Relaxed surfaces of YInS2 (P63/mmc)

Miller indices refer to the conventional cell with roughly a = 4.0 Å, c = 15.0 Å. A slab's termination, or an adsorbate's site, needn't be the most stable one. Unless it was free, the lattice is the bulk crystal's, which may come from another functional.

A (0001) slab (4 In, 8 S and 4 Y atoms), relaxed in r2SCAN+rVV10 with the first 6 atoms held:
16
Lattice="3.9466 0 0 0 6.8357 0 0 0 30.2617" pbc="T T F"
S 0 2.279 12.911
S 1.973 5.696 12.911
In 1.973 1.139 15.131
In 0 4.557 15.131
S 0 2.279 17.351
S 1.973 5.696 17.351
In 1.973 5.832 8.07
S 0 4.601 9.845
S 1.973 1.107 9.897
Y 0 0.013 11.406
Y 1.973 3.4 11.37
Y 1.973 3.431 18.856
Y 0 6.818 18.891
S 1.973 1.183 20.417
S 0 4.525 20.365
In 0 2.415 22.192

A (0001) slab (2 In, 4 S and 2 Y atoms), relaxed in r2SCAN+rVV10 with the first 3 atoms held:
8
Lattice="3.9466 0 0 -1.9733 3.4178 0 0 0 28.0421" pbc="T T F"
In 0 2.279 12.911
S 1.973 1.139 15.131
Y 0 0 16.652
S 0 2.279 8.085
Y 0 0 9.358
S 1.973 1.139 11.129
S 0 2.279 18.299
In 1.973 1.139 20.236
